Relaxed structures: P213 RuSi(100) on Fm-3m HgF2(111)

3 cells of RuSi(100) on 5 of HgF2(111), with [011] along [1-21]; the film is strained by +2.1% and −1.8% in the plane and +0.0% along its normal. The learned potential PET-MAD placed the film on the substrate, for up to three pairs of terminations. DFT then relaxed up to 6 Å on each side of the interface, with the rest of the substrate held and the rest of the film rigid, and the same atoms of each slab alone.

The interface (70 F, 35 Hg, 60 Ru and 60 Si atoms), relaxed in r2SCAN+rVV10:
225
Lattice="0 6.7851 0 -9.7934 -3.3925 0 0 0 60.48" pbc="T T F"
F -5.878 -1.123 7.899
F -7.837 2.269 7.899
F -3.92 2.269 7.899
F -0.002 2.269 7.899
F -1.961 5.662 7.899
Hg -7.837 0.006 8.657
Hg -3.92 0.006 8.657
Hg -0.002 0.006 8.657
Hg -5.878 3.399 8.657
Hg -1.961 3.399 8.657
F -7.838 -2.257 9.458
F -5.879 1.136 9.458
F -1.961 1.136 9.458
F -3.92 4.528 9.458
F -0.003 4.528 9.458
F -7.838 0 11.097
F -3.921 0 11.097
F -0.004 0 11.097
F -5.88 3.393 11.097
F -1.962 3.393 11.097
Hg -7.835 -2.263 11.867
Hg -5.876 1.13 11.867
Hg -1.959 1.13 11.867
Hg -3.918 4.522 11.867
Hg 0 4.522 11.867
F -5.876 -1.131 12.671
F -7.835 2.262 12.671
F -3.917 2.262 12.671
F 0 2.262 12.671
F -1.959 5.654 12.671
F -7.835 -2.262 14.27
F -5.876 1.131 14.27
F -1.959 1.131 14.27
F -3.917 4.523 14.27
F 0 4.523 14.27
Hg -5.876 -1.131 15.069
Hg -7.835 2.262 15.069
Hg -3.917 2.262 15.069
Hg 0 2.262 15.069
Hg -1.959 5.654 15.069
F -7.835 0 15.869
F -3.917 0 15.869
F 0 0 15.869
F -5.876 3.393 15.869
F -1.959 3.393 15.869
F -5.876 -1.131 17.468
F -7.835 2.262 17.468
F -3.917 2.262 17.468
F 0 2.262 17.468
F -1.959 5.654 17.468
Hg -7.835 0 18.268
Hg -3.917 0 18.268
Hg 0 0 18.268
Hg -5.876 3.393 18.268
Hg -1.959 3.393 18.268
F -7.835 -2.262 19.068
F -5.876 1.131 19.068
F -1.959 1.131 19.068
F -3.917 4.523 19.068
F 0 4.523 19.068
F -7.835 0 20.667
F -3.917 0 20.667
F 0 0 20.667
F -5.876 3.393 20.667
F -1.959 3.393 20.667
Hg -7.835 -2.262 21.466
Hg -5.876 1.131 21.466
Hg -1.959 1.131 21.466
Hg -3.917 4.523 21.466
Hg 0 4.523 21.466
F -5.876 -1.131 22.266
F -7.835 2.262 22.266
F -3.917 2.262 22.266
F 0 2.262 22.266
F -1.959 5.654 22.266
F -7.962 -2.263 23.856
F -5.898 1.059 23.853
F -1.892 1.179 23.938
F -3.764 4.456 23.891
F -0.071 4.565 23.901
Hg -5.901 -1.215 24.548
Hg -7.809 2.328 24.647
Hg -3.928 2.288 24.672
Hg -0.039 2.252 24.686
Hg -1.887 5.66 24.67
F -3.919 0.007 25.197
F -7.885 0.071 25.249
F -5.876 3.378 25.21
F -9.659 3.339 25.766
F -1.924 3.284 25.8
F -6.024 -1.333 26.902
F -2.052 5.832 27.003
F -4.238 2.147 27.148
F -9.551 -1.025 27.186
Hg -4.126 -0.158 27.407
Hg -7.772 0.176 27.503
F -7.422 2.389 27.479
Hg -0.083 0.056 28.089
Hg -1.88 3.429 28.057
F -5.973 0.531 28.788
Hg -5.577 3.06 28.822
F -3.874 5.073 29.058
F -7.426 -1.895 29.377
F -3.133 1.004 29.361
F -9.188 0.736 29.609
Si -0.448 5.235 30.448
Ru -2.564 4.156 30.52
Ru -9.169 -2.846 30.624
Si -3.484 1.961 30.67
Si -6.679 -1.505 30.846
Ru -5.861 0.694 30.875
Si -1.015 2.328 31.405
Si -4.253 -1.071 31.533
Si -7.624 2.276 31.503
Ru -5.18 3.45 31.561
Ru -8.491 -0.03 31.671
Ru -1.886 0.07 31.677
Ru -1.014 4.355 32.804
Ru -7.528 -2.486 32.867
Ru -4.232 0.983 32.894
Si -6.53 0.026 33.045
Si -9.739 3.398 32.969
Si -3.213 3.457 32.968
Si -9.202 -0.538 33.842
Si -2.599 -0.513 33.849
Si -5.866 2.85 33.807
Ru -5.015 -1.624 33.956
Ru -8.309 1.741 33.975
Ru -1.751 1.791 33.975
Ru -9.156 -2.528 35.174
Ru -5.891 0.886 35.185
Ru -2.626 4.281 35.178
Si -6.952 -1.643 35.327
Si -3.671 1.787 35.329
Si -0.427 5.158 35.333
Si -4.268 -1.045 36.163
Si -7.532 2.348 36.163
Si -1.003 2.348 36.163
Ru -8.381 0.055 36.3
Ru -1.852 0.055 36.3
Ru -5.117 3.447 36.3
Ru -7.531 -2.462 37.523
Ru -4.267 0.93 37.523
Ru -1.002 4.323 37.523
Si -9.741 -3.353 37.694
Si -6.476 0.04 37.694
Si -3.212 3.433 37.694
Si -9.155 -0.54 38.512
Si -2.627 -0.54 38.512
Si -5.891 2.853 38.512
Ru -5.039 -1.641 38.652
Ru -8.304 1.751 38.652
Ru -1.775 1.752 38.652
Ru -9.152 -2.512 39.875
Ru -5.888 0.881 39.875
Ru -2.624 4.273 39.875
Si -6.942 -1.624 40.042
Si -3.677 1.769 40.042
Si -0.413 5.161 40.042
Si -4.268 -1.045 40.866
Si -7.532 2.348 40.866
Si -1.003 2.348 40.866
Ru -8.381 0.055 41.003
Ru -1.852 0.055 41.003
Ru -5.117 3.447 41.003
Ru -7.531 -2.462 42.226
Ru -4.267 0.93 42.226
Ru -1.002 4.323 42.226
Si -9.741 -3.353 42.397
Si -6.476 0.04 42.397
Si -3.212 3.433 42.397
Si -9.155 -0.54 43.215
Si -2.627 -0.54 43.215
Si -5.891 2.853 43.215
Ru -5.039 -1.641 43.355
Ru -8.304 1.751 43.355
Ru -1.775 1.752 43.355
Ru -9.152 -2.512 44.578
Ru -5.888 0.881 44.578
Ru -2.624 4.273 44.578
Si -6.942 -1.624 44.745
Si -3.677 1.769 44.745
Si -0.413 5.161 44.745
Si -4.268 -1.045 45.569
Si -7.532 2.348 45.569
Si -1.003 2.348 45.569
Ru -8.381 0.055 45.706
Ru -1.852 0.055 45.706
Ru -5.117 3.447 45.706
Ru -7.531 -2.462 46.929
Ru -4.267 0.93 46.929
Ru -1.002 4.323 46.929
Si -9.741 -3.353 47.1
Si -6.476 0.04 47.1
Si -3.212 3.433 47.1
Si -9.156 -0.544 47.908
Si -2.627 -0.544 47.908
Si -5.892 2.849 47.908
Ru -5.028 -1.627 48.053
Ru -8.292 1.766 48.053
Ru -1.763 1.766 48.053
Ru -9.157 -2.534 49.271
Ru -5.892 0.859 49.271
Ru -2.628 4.251 49.271
Si -6.948 -1.655 49.426
Si -3.684 1.737 49.426
Si -0.419 5.13 49.426
Si -4.247 -1.037 50.29
Ru -8.416 0.02 50.287
Ru -1.887 0.02 50.287
Si -7.511 2.356 50.29
Si -0.982 2.356 50.29
Ru -5.152 3.413 50.287
Ru -7.56 -2.356 51.634
Ru -4.296 1.036 51.634
Ru -1.031 4.429 51.634
Si -6.46 -0.049 51.782
Si -9.725 3.344 51.782
Si -3.196 3.344 51.782
Si -9.162 -0.556 52.495
Si -2.633 -0.556 52.495
Ru -8.051 1.668 52.502
Ru -1.522 1.668 52.502
Si -5.897 2.836 52.495
Ru -4.787 5.06 52.502

The strained slab of P213 RuSi(100) alone (60 Ru and 60 Si atoms), relaxed in r2SCAN+rVV10:
120
Lattice="0 6.7851 0 -9.7934 -3.3925 0 0 0 35.84" pbc="T T F"
Ru -9.09 -2.631 6.998
Ru -5.825 0.761 6.998
Ru -2.561 4.154 6.998
Si -6.875 -1.45 7.069
Si -3.611 1.942 7.069
Si -0.346 5.335 7.069
Si -4.266 -0.976 7.707
Si -7.53 2.416 7.707
Si -1.001 2.416 7.707
Ru -8.503 0.181 7.931
Ru -1.974 0.181 7.931
Ru -5.239 3.574 7.931
Si -9.77 -3.275 9.238
Ru -7.534 -2.337 9.243
Si -6.505 0.118 9.238
Ru -4.269 1.055 9.243
Si -3.241 3.51 9.238
Ru -1.005 4.448 9.243
Si -9.154 -0.451 10.127
Si -2.625 -0.451 10.127
Si -5.89 2.942 10.127
Ru -5.052 -1.534 10.272
Ru -8.316 1.859 10.272
Ru -1.787 1.859 10.272
Ru -9.194 -2.433 11.492
Ru -5.929 0.96 11.492
Ru -2.665 4.352 11.492
Si -6.976 -1.529 11.632
Si -3.711 1.863 11.632
Si -0.447 5.256 11.632
Si -4.301 -0.954 12.466
Si -7.565 2.438 12.466
Si -1.036 2.438 12.466
Ru -8.414 0.145 12.604
Ru -1.885 0.145 12.604
Ru -5.15 3.538 12.604
Ru -7.564 -2.372 13.826
Ru -4.3 1.021 13.826
Ru -1.035 4.413 13.826
Si -9.774 -3.262 13.998
Si -6.51 0.131 13.998
Si -3.245 3.523 13.998
Si -9.189 -0.449 14.815
Si -2.66 -0.449 14.815
Si -5.924 2.943 14.815
Ru -5.073 -1.551 14.955
Ru -8.337 1.842 14.955
Ru -1.808 1.842 14.955
Ru -9.186 -2.421 16.178
Ru -5.921 0.971 16.178
Ru -2.657 4.364 16.178
Si -6.975 -1.533 16.346
Si -3.711 1.859 16.346
Si -0.446 5.252 16.346
Si -4.301 -0.954 17.169
Si -7.565 2.438 17.169
Si -1.036 2.438 17.169
Ru -8.414 0.145 17.306
Ru -1.885 0.145 17.306
Ru -5.15 3.538 17.306
Ru -7.564 -2.372 18.529
Ru -4.3 1.021 18.529
Ru -1.035 4.413 18.529
Si -9.774 -3.262 18.701
Si -6.51 0.131 18.701
Si -3.245 3.523 18.701
Si -9.189 -0.449 19.518
Si -2.66 -0.449 19.518
Si -5.924 2.943 19.518
Ru -5.073 -1.551 19.658
Ru -8.337 1.842 19.658
Ru -1.808 1.842 19.658
Ru -9.186 -2.421 20.881
Ru -5.921 0.971 20.881
Ru -2.657 4.364 20.881
Si -6.975 -1.533 21.048
Si -3.711 1.859 21.048
Si -0.446 5.252 21.048
Si -4.301 -0.954 21.872
Si -7.565 2.438 21.872
Si -1.036 2.438 21.872
Ru -8.414 0.145 22.009
Ru -1.885 0.145 22.009
Ru -5.15 3.538 22.009
Ru -7.564 -2.372 23.232
Ru -4.3 1.021 23.232
Ru -1.035 4.413 23.232
Si -9.774 -3.262 23.403
Si -6.51 0.131 23.403
Si -3.245 3.523 23.403
Si -9.189 -0.453 24.211
Si -2.66 -0.453 24.211
Si -5.925 2.939 24.211
Ru -5.061 -1.536 24.356
Ru -8.325 1.856 24.356
Ru -1.797 1.856 24.356
Ru -9.19 -2.443 25.574
Ru -5.925 0.949 25.574
Ru -2.661 4.342 25.574
Si -6.982 -1.565 25.729
Si -3.717 1.828 25.729
Si -0.453 5.22 25.729
Si -4.28 -0.946 26.593
Ru -8.449 0.111 26.59
Ru -1.92 0.111 26.59
Si -7.544 2.446 26.593
Si -1.015 2.446 26.593
Ru -5.185 3.504 26.59
Ru -7.593 -2.265 27.937
Ru -4.329 1.127 27.937
Ru -1.065 4.52 27.937
Si -9.758 -3.351 28.085
Si -6.494 0.042 28.085
Si -3.229 3.434 28.085
Ru -4.82 -1.634 28.805
Si -9.195 -0.466 28.798
Si -2.666 -0.466 28.798
Ru -8.084 1.758 28.805
Ru -1.555 1.758 28.805
Si -5.931 2.927 28.798
